Relaxed structures from a DFT study of 2,2,6,6-tetramethyl-3,5-heptanedione (enol) adsorbed on bare β-Mo2N(001)

They can include metastable forms and reference structures, such as a clean host or a free molecule. Learned potentials proposed many of the starting structures, and made any amorphous part.

A slab (C11H20Mo64N32O2), relaxed in r2SCAN+rVV10 with the first 48 atoms held:
129
Lattice="12.0144 0 0 0 12.0144 0 0 0 30" pbc="T T F"
Mo 3.004 0 5
Mo 9.011 0 5
Mo 0 3.004 5
Mo 6.007 3.004 5
Mo 3.004 6.007 5
Mo 9.011 6.007 5
Mo 0 9.011 5
Mo 6.007 9.011 5
N 4.505 1.502 5.111
N 10.513 1.502 5.111
N 1.502 4.505 5.111
N 7.509 4.505 5.111
N 4.505 7.509 5.111
N 10.513 7.509 5.111
N 1.502 10.513 5.111
N 7.509 10.513 5.111
Mo 0 0 5.221
Mo 6.007 0 5.221
Mo 3.004 3.004 5.221
Mo 9.011 3.004 5.221
Mo 0 6.007 5.221
Mo 6.007 6.007 5.221
Mo 3.004 9.011 5.221
Mo 9.011 9.011 5.221
Mo 1.502 1.502 6.975
Mo 7.509 1.502 6.975
Mo 4.505 4.505 6.975
Mo 10.513 4.505 6.975
Mo 1.502 7.509 6.975
Mo 7.509 7.509 6.975
Mo 4.505 10.513 6.975
Mo 10.513 10.513 6.975
N 3.004 0 7.085
N 9.011 0 7.085
N 0 3.004 7.085
N 6.007 3.004 7.085
N 3.004 6.007 7.085
N 9.011 6.007 7.085
N 0 9.011 7.085
N 6.007 9.011 7.085
Mo 4.505 1.502 7.196
Mo 10.513 1.502 7.196
Mo 1.502 4.505 7.196
Mo 7.509 4.505 7.196
Mo 4.505 7.509 7.196
Mo 10.513 7.509 7.196
Mo 1.502 10.513 7.196
Mo 7.509 10.513 7.196
Mo 6.009 12.006 8.903
N 1.498 1.5 9.065
N 7.495 1.5 9.076
N 4.503 4.499 9.087
N 10.51 4.506 9.085
N 1.508 7.521 9.092
N 7.514 7.5 9.068
N 4.506 10.51 9.065
N 10.514 10.511 9.053
Mo 2.986 3.022 9.188
Mo 8.988 2.994 9.205
Mo 0 6.018 9.18
Mo 6.007 5.994 9.188
Mo 3.021 9.042 9.229
Mo 9.022 9.013 9.168
Mo 12.009 12.003 9.179
Mo 2.995 -0.001 9.307
Mo 8.992 0.001 9.312
Mo 0.001 3.011 9.298
Mo 6.018 2.982 9.325
Mo 3.01 6.015 9.315
Mo 9.007 5.999 9.308
Mo 5.975 8.961 9.272
Mo 12.003 9.017 9.323
N 5.99 0.038 10.892
Mo 4.486 1.44 10.942
Mo 10.536 1.528 10.948
Mo 1.504 1.551 11.047
Mo 1.492 4.524 10.98
Mo 7.509 4.496 10.975
Mo 4.504 7.479 10.978
Mo 7.493 7.49 11.049
Mo 10.512 7.511 10.98
Mo 1.499 10.541 10.99
Mo 7.444 10.532 11.015
Mo 4.508 4.492 11.072
Mo 10.52 4.51 11.071
Mo 1.49 7.503 11.078
Mo 4.506 10.438 11.13
Mo 10.471 10.527 11.077
Mo 7.614 1.474 11.154
N 12.007 0.02 11.321
N 9 8.987 11.313
N 2.984 3.034 11.369
N 9.043 3.031 11.407
N 6.005 5.993 11.383
N 12.007 6.011 11.378
N 2.979 8.97 11.394
O 7.326 0.803 13.062
O 4.737 0.871 13.078
C 7.304 11.397 13.133
H 5.705 1.084 13.245
H 10.166 10.348 13.202
H 1.829 10.578 13.197
C 5.974 10.783 13.223
C 4.672 11.426 13.182
H 9.855 0.142 13.286
H 2.147 0.337 13.391
H 8.234 8.804 13.672
H 5.967 9.8 13.67
H 3.656 8.926 13.803
C 9.767 11.198 13.802
C 2.218 11.371 13.869
C 8.319 10.92 14.22
C 3.654 11.057 14.294
C 8.198 9.432 14.565
C 3.728 9.575 14.678
H 10.43 11.22 14.671
H 1.544 11.362 14.73
H 7.282 9.214 15.118
H 9.036 9.143 15.205
H 4.647 9.344 15.219
H 8.211 0.78 15.333
H 2.892 9.335 15.339
H 3.792 0.945 15.362
C 8.055 11.73 15.502
C 3.951 11.898 15.549
H 7.027 11.583 15.838
H 4.984 11.759 15.868
H 8.722 11.394 16.3
H 3.297 11.587 16.367

A slab (C11H20Mo64N32O2), relaxed in r2SCAN+rVV10 with the first 48 atoms held:
129
Lattice="12.0144 0 0 0 12.0144 0 0 0 30" pbc="T T F"
Mo 3.004 0 5
Mo 9.011 0 5
Mo 0 3.004 5
Mo 6.007 3.004 5
Mo 3.004 6.007 5
Mo 9.011 6.007 5
Mo 0 9.011 5
Mo 6.007 9.011 5
N 4.505 1.502 5.111
N 10.513 1.502 5.111
N 1.502 4.505 5.111
N 7.509 4.505 5.111
N 4.505 7.509 5.111
N 10.513 7.509 5.111
N 1.502 10.513 5.111
N 7.509 10.513 5.111
Mo 0 0 5.221
Mo 6.007 0 5.221
Mo 3.004 3.004 5.221
Mo 9.011 3.004 5.221
Mo 0 6.007 5.221
Mo 6.007 6.007 5.221
Mo 3.004 9.011 5.221
Mo 9.011 9.011 5.221
Mo 1.502 1.502 6.975
Mo 7.509 1.502 6.975
Mo 4.505 4.505 6.975
Mo 10.513 4.505 6.975
Mo 1.502 7.509 6.975
Mo 7.509 7.509 6.975
Mo 4.505 10.513 6.975
Mo 10.513 10.513 6.975
N 3.004 0 7.085
N 9.011 0 7.085
N 0 3.004 7.085
N 6.007 3.004 7.085
N 3.004 6.007 7.085
N 9.011 6.007 7.085
N 0 9.011 7.085
N 6.007 9.011 7.085
Mo 4.505 1.502 7.196
Mo 10.513 1.502 7.196
Mo 1.502 4.505 7.196
Mo 7.509 4.505 7.196
Mo 4.505 7.509 7.196
Mo 10.513 7.509 7.196
Mo 1.502 10.513 7.196
Mo 7.509 10.513 7.196
Mo 3.005 3.006 8.912
N 1.502 1.513 9.054
N 7.518 1.5 9.067
N 4.503 4.507 9.071
N 10.519 4.505 9.086
N 1.504 7.513 9.063
N 7.498 7.502 9.096
N 4.51 10.511 9.056
N 10.516 10.521 9.091
Mo 0.014 0.032 9.21
Mo 9.023 3.003 9.188
Mo 5.978 5.984 9.23
Mo 12.003 6.019 9.185
Mo 3.015 9.015 9.174
Mo 9.002 9.013 9.187
Mo 6.014 12.002 9.161
Mo 3.009 0.015 9.303
Mo 9.017 0.002 9.311
Mo 0.02 3.004 9.328
Mo 6.048 3.031 9.283
Mo 2.992 6.002 9.315
Mo 9.007 6.004 9.317
Mo 6.004 9.019 9.32
Mo 12.002 9.004 9.3
N 2.969 2.999 10.905
Mo 1.478 10.492 10.947
Mo 7.522 1.512 11.049
Mo 10.516 1.502 10.978
Mo 4.472 1.551 11.005
Mo 1.589 4.515 11.008
Mo 7.541 4.505 10.977
Mo 1.449 7.513 11.048
Mo 4.474 7.511 10.981
Mo 10.494 7.521 10.984
Mo 7.505 10.508 10.98
Mo 1.509 1.401 11.099
Mo 4.577 4.518 11.134
Mo 10.521 4.511 11.072
Mo 7.509 7.519 11.082
Mo 4.492 10.549 11.068
Mo 10.502 10.495 11.077
N 6.027 0.004 11.31
N 2.982 9.025 11.318
N 9.023 3.004 11.383
N 6.047 6.028 11.404
N 11.983 6.032 11.365
N 9 9.013 11.389
N 11.978 11.977 11.406
O 2.068 4.321 13.024
O 2.242 1.762 13.14
C 3.732 1.81 13.127
C 4.218 3.201 13.245
C 3.449 4.418 13.214
H 4.314 7.302 13.154
H 1.963 2.724 13.276
H 2.531 6.945 13.265
H 4.637 10.975 13.258
H 2.868 11.312 13.504
H 6.292 0.814 13.582
H 5.189 3.283 13.709
C 3.491 6.914 13.791
H 5.949 5.516 13.885
C 3.868 11.41 13.931
C 4.213 0.855 14.257
C 3.798 5.501 14.275
C 5.722 0.951 14.504
H 3.44 7.62 14.624
C 5.26 5.465 14.731
H 3.92 10.79 14.83
H 6.005 1.903 14.958
H 6.024 0.161 15.197
H 1.844 5.385 15.238
H 5.479 4.569 15.316
H 5.457 6.327 15.373
H 2.422 1.101 15.491
C 2.893 5.245 15.496
C 3.502 1.218 15.574
H 3.719 2.253 15.845
H 3.019 4.225 15.862
H 3.156 5.933 16.304
H 3.861 0.577 16.382

A slab (C11H20Mo64N32O2), relaxed in r2SCAN+rVV10 with the first 48 atoms held:
129
Lattice="12.0144 0 0 0 12.0144 0 0 0 30" pbc="T T F"
Mo 3.004 0 5
Mo 9.011 0 5
Mo 0 3.004 5
Mo 6.007 3.004 5
Mo 3.004 6.007 5
Mo 9.011 6.007 5
Mo 0 9.011 5
Mo 6.007 9.011 5
N 4.505 1.502 5.111
N 10.513 1.502 5.111
N 1.502 4.505 5.111
N 7.509 4.505 5.111
N 4.505 7.509 5.111
N 10.513 7.509 5.111
N 1.502 10.513 5.111
N 7.509 10.513 5.111
Mo 0 0 5.221
Mo 6.007 0 5.221
Mo 3.004 3.004 5.221
Mo 9.011 3.004 5.221
Mo 0 6.007 5.221
Mo 6.007 6.007 5.221
Mo 3.004 9.011 5.221
Mo 9.011 9.011 5.221
Mo 1.502 1.502 6.975
Mo 7.509 1.502 6.975
Mo 4.505 4.505 6.975
Mo 10.513 4.505 6.975
Mo 1.502 7.509 6.975
Mo 7.509 7.509 6.975
Mo 4.505 10.513 6.975
Mo 10.513 10.513 6.975
N 3.004 0 7.085
N 9.011 0 7.085
N 0 3.004 7.085
N 6.007 3.004 7.085
N 3.004 6.007 7.085
N 9.011 6.007 7.085
N 0 9.011 7.085
N 6.007 9.011 7.085
Mo 4.505 1.502 7.196
Mo 10.513 1.502 7.196
Mo 1.502 4.505 7.196
Mo 7.509 4.505 7.196
Mo 4.505 7.509 7.196
Mo 10.513 7.509 7.196
Mo 1.502 10.513 7.196
Mo 7.509 10.513 7.196
Mo 6.003 12.013 8.904
N 1.497 1.501 9.074
N 7.51 1.49 9.057
N 4.504 4.508 9.06
N 10.508 4.5 9.091
N 1.512 7.514 9.09
N 7.511 7.5 9.057
N 4.51 10.514 9.076
N 10.506 10.509 9.083
Mo 12.003 -0.001 9.192
Mo 2.994 3.021 9.161
Mo 8.995 2.979 9.21
Mo 0.007 6.004 9.184
Mo 6 6.008 9.169
Mo 3.031 9.036 9.222
Mo 9.017 8.993 9.182
Mo 9.002 0.008 9.325
Mo 5.996 2.984 9.303
Mo 12.005 3 9.313
Mo 2.999 5.992 9.316
Mo 9.012 6.016 9.308
Mo 0.008 9.017 9.313
Mo 6.01 9.001 9.299
Mo 2.982 11.989 9.301
N 6.045 0.001 10.897
Mo 4.546 1.431 10.995
Mo 10.508 1.508 10.975
Mo 1.496 4.508 10.98
Mo 7.517 4.533 10.953
Mo 4.5 7.485 10.974
Mo 10.528 7.501 10.979
Mo 1.486 10.512 10.976
Mo 7.47 10.514 10.982
Mo 1.491 1.491 11.055
Mo 7.492 1.617 11.099
Mo 4.484 4.449 11.067
Mo 10.508 4.528 11.076
Mo 1.494 7.5 11.075
Mo 7.523 7.546 11.067
Mo 4.507 10.441 11.14
Mo 10.536 10.524 11.068
N 2.973 2.985 11.318
N 6.003 5.987 11.307
N 9.061 8.998 11.342
N 12.011 0.009 11.391
N 9.041 3.046 11.408
N 0.007 6.002 11.387
N 2.961 8.994 11.391
H 6.496 7.696 13.014
O 7.175 10.792 13.011
C 5.257 1.049 13.124
O 6.747 1.238 13.127
C 5.841 10.508 13.233
H 7.113 0.298 13.252
H 4.254 3.838 13.277
C 4.919 11.603 13.279
H 4.184 7.991 13.373
H 2.659 1.919 13.58
H 6.017 3.588 13.6
H 7.776 8.679 13.838
H 3.998 11.41 13.817
C 6.781 8.247 13.931
C 5.006 3.437 13.982
C 5.714 9.311 14.216
C 4.729 1.953 14.276
C 4.35 8.633 14.251
H 3.518 9.34 14.282
C 3.225 1.772 14.504
H 6.787 7.496 14.724
H 2.984 0.788 14.909
H 4.888 4.033 14.891
H 4.28 7.985 15.128
H 2.875 2.515 15.225
H 6.525 1.813 15.509
C 5.457 1.612 15.588
C 6.007 9.877 15.621
H 6.921 10.473 15.615
H 5.324 0.561 15.842
H 5.181 10.503 15.96
H 6.129 9.063 16.341
H 5.052 2.212 16.407

A slab (C11H20Mo64N32O2), relaxed in rev-vdW-DF2 with the first 48 atoms held:
129
Lattice="12.0456 0 0 0 12.0456 0 0 0 30.078" pbc="T T F"
Mo 3.012 0 5.013
Mo 9.034 0 5.013
Mo 0 3.012 5.013
Mo 6.023 3.012 5.013
Mo 3.012 6.023 5.013
Mo 9.034 6.023 5.013
Mo 0 9.034 5.013
Mo 6.023 9.034 5.013
N 4.517 1.506 5.124
N 10.54 1.506 5.124
N 1.506 4.517 5.124
N 7.529 4.517 5.124
N 4.517 7.529 5.124
N 10.54 7.529 5.124
N 1.506 10.54 5.124
N 7.529 10.54 5.124
Mo 0 0 5.235
Mo 6.023 0 5.235
Mo 3.012 3.012 5.235
Mo 9.034 3.012 5.235
Mo 0 6.023 5.235
Mo 6.023 6.023 5.235
Mo 3.012 9.034 5.235
Mo 9.034 9.034 5.235
Mo 1.506 1.506 6.993
Mo 7.529 1.506 6.993
Mo 4.517 4.517 6.993
Mo 10.54 4.517 6.993
Mo 1.506 7.529 6.993
Mo 7.529 7.529 6.993
Mo 4.517 10.54 6.993
Mo 10.54 10.54 6.993
N 3.012 0 7.103
N 9.034 0 7.103
N 0 3.012 7.103
N 6.023 3.012 7.103
N 3.012 6.023 7.103
N 9.034 6.023 7.103
N 0 9.034 7.103
N 6.023 9.034 7.103
Mo 4.517 1.506 7.215
Mo 10.54 1.506 7.215
Mo 1.506 4.517 7.215
Mo 7.529 4.517 7.215
Mo 4.517 7.529 7.215
Mo 10.54 7.529 7.215
Mo 1.506 10.54 7.215
Mo 7.529 10.54 7.215
Mo 6.023 12.037 8.938
N 1.504 1.504 9.093
N 7.518 1.505 9.097
N 4.516 4.512 9.112
N 10.539 4.518 9.111
N 1.51 7.54 9.118
N 7.533 7.521 9.096
N 4.517 10.534 9.086
N 10.54 10.539 9.081
Mo 2.998 3.029 9.21
Mo 9.016 3.005 9.225
Mo 0.001 6.032 9.203
Mo 6.022 6.012 9.21
Mo 9.041 9.036 9.196
Mo 12.042 12.036 9.202
Mo 3.006 -0.001 9.324
Mo 9.018 0.003 9.328
Mo 0.002 3.018 9.319
Mo 6.035 2.991 9.344
Mo 3.017 6.028 9.335
Mo 9.031 6.017 9.328
Mo 5.992 8.989 9.293
Mo 12.035 9.041 9.341
Mo 3.027 9.063 9.251
N 6.008 0.036 10.932
Mo 4.499 1.446 10.983
Mo 10.564 1.534 10.986
Mo 1.498 4.532 11.021
Mo 7.53 4.512 11.014
Mo 4.514 7.5 11.017
Mo 10.54 7.531 11.02
Mo 1.502 10.561 11.024
Mo 1.507 1.548 11.081
Mo 4.52 4.508 11.105
Mo 10.548 4.524 11.104
Mo 1.495 7.522 11.11
Mo 7.515 7.513 11.084
Mo 7.47 10.563 11.051
Mo 10.504 10.555 11.108
Mo 7.628 1.479 11.184
Mo 4.519 10.478 11.161
N 12.041 0.018 11.344
N 9.025 9.014 11.341
N 2.994 3.037 11.388
N 9.065 3.037 11.421
N 6.021 6.011 11.4
N 12.041 6.027 11.395
N 2.991 9 11.414
O 7.343 0.824 13.103
O 4.76 0.882 13.123
H 10.199 10.384 13.23
H 1.828 10.707 13.242
C 7.333 11.441 13.18
C 4.696 11.462 13.229
H 9.901 0.166 13.319
H 5.745 1.099 13.282
C 6.004 10.819 13.264
H 2.195 0.424 13.505
H 8.261 8.844 13.744
H 5.998 9.828 13.714
H 3.585 8.964 13.805
C 9.808 11.245 13.838
C 2.248 11.463 13.951
C 8.358 10.977 14.27
C 3.682 11.092 14.35
C 8.233 9.489 14.636
C 3.714 9.595 14.697
H 10.487 11.261 14.706
H 1.575 11.437 14.824
H 4.648 9.311 15.203
H 7.312 9.279 15.2
H 9.079 9.2 15.28
H 8.27 0.834 15.36
H 2.888 9.366 15.389
H 3.946 0.929 15.455
C 8.11 11.81 15.548
C 4.026 11.892 15.626
H 7.079 11.675 15.903
H 5.051 11.669 15.956
H 8.79 11.482 16.349
H 3.34 11.614 16.44

A slab (C11H20Mo64N32O2), relaxed in vdW-DF2 with the first 48 atoms held:
129
Lattice="12.3616 0 0 0 12.3616 0 0 0 30.867" pbc="T T F"
Mo 3.091 0 5.144
Mo 9.271 0 5.144
Mo 0 3.091 5.144
Mo 6.181 3.091 5.144
Mo 3.091 6.181 5.144
Mo 9.271 6.181 5.144
Mo 0 9.271 5.144
Mo 6.181 9.271 5.144
N 4.635 1.545 5.259
N 10.817 1.545 5.259
N 1.545 4.635 5.259
N 7.726 4.635 5.259
N 4.635 7.726 5.259
N 10.817 7.726 5.259
N 1.545 10.817 5.259
N 7.726 10.817 5.259
Mo 0 0 5.372
Mo 6.181 0 5.372
Mo 3.091 3.091 5.372
Mo 9.271 3.091 5.372
Mo 0 6.181 5.372
Mo 6.181 6.181 5.372
Mo 3.091 9.271 5.372
Mo 9.271 9.271 5.372
Mo 1.545 1.545 7.177
Mo 7.726 1.545 7.177
Mo 4.635 4.635 7.177
Mo 10.817 4.635 7.177
Mo 1.545 7.726 7.177
Mo 7.726 7.726 7.177
Mo 4.635 10.817 7.177
Mo 10.817 10.817 7.177
N 3.091 0 7.29
N 9.271 0 7.29
N 0 3.091 7.29
N 6.181 3.091 7.29
N 3.091 6.181 7.29
N 9.271 6.181 7.29
N 0 9.271 7.29
N 6.181 9.271 7.29
Mo 4.635 1.545 7.404
Mo 10.817 1.545 7.404
Mo 1.545 4.635 7.404
Mo 7.726 4.635 7.404
Mo 4.635 7.726 7.404
Mo 10.817 7.726 7.404
Mo 1.545 10.817 7.404
Mo 7.726 10.817 7.404
Mo 6.186 12.356 9.184
N 1.548 1.54 9.348
N 4.642 10.808 9.324
N 10.81 10.816 9.339
N 7.712 1.544 9.358
N 4.638 4.632 9.368
N 10.81 4.633 9.365
Mo 12.36 6.188 9.444
N 1.547 7.734 9.369
N 7.729 7.729 9.364
Mo 12.358 12.358 9.447
Mo 3.081 3.107 9.462
Mo 9.253 3.079 9.485
Mo 6.184 6.177 9.466
Mo 3.105 9.292 9.489
Mo 9.273 9.268 9.474
Mo 9.254 0.005 9.618
Mo 0.008 3.098 9.607
Mo 6.206 3.081 9.64
Mo 3.093 6.183 9.621
Mo 9.265 6.175 9.622
Mo 6.152 9.265 9.622
Mo 12.346 9.271 9.619
Mo 3.098 12.351 9.616
N 6.191 0.009 11.239
Mo 4.636 1.464 11.277
Mo 10.855 1.559 11.293
Mo 1.537 4.648 11.324
Mo 7.726 4.65 11.326
Mo 4.631 7.699 11.321
Mo 10.815 7.723 11.33
Mo 1.513 10.825 11.311
Mo 7.676 10.836 11.317
Mo 1.558 1.598 11.389
Mo 4.633 4.631 11.415
Mo 10.827 4.644 11.412
Mo 1.541 7.732 11.414
Mo 7.709 7.71 11.41
Mo 10.792 10.813 11.396
Mo 7.843 1.559 11.501
Mo 4.572 10.778 11.48
N 0.006 0.014 11.656
N 3.083 3.114 11.693
N 9.322 3.134 11.732
N 0.002 6.191 11.693
N 6.173 6.172 11.716
N 3.063 9.242 11.73
N 9.264 9.249 11.689
O 4.816 0.861 13.473
O 7.561 1.056 13.544
C 4.95 11.685 13.627
H 5.686 1.242 13.742
H 2.1 11.106 13.735
H 10.423 11.313 13.653
H 10.129 0.695 13.937
C 6.376 11.325 13.9
C 7.537 12.1 13.945
H 2.46 0.411 14.245
H 3.724 9.204 14.227
H 6.47 10.338 14.327
C 10.099 12.065 14.391
H 8.759 9.565 14.466
C 2.531 11.723 14.537
C 3.994 11.305 14.835
C 8.693 11.717 14.93
C 4.009 9.777 15.112
H 10.839 12.03 15.195
C 8.694 10.221 15.338
H 1.906 11.567 15.421
H 4.988 9.427 15.45
H 3.293 9.547 15.906
H 7.807 9.951 15.915
H 4.439 0.765 15.995
H 8.507 1.292 15.961
H 9.564 10.022 15.97
C 4.435 12.044 16.135
C 8.465 0.23 16.208
H 5.434 11.73 16.443
H 7.495 0.018 16.658
H 9.24 0.011 16.947
H 3.746 11.81 16.952
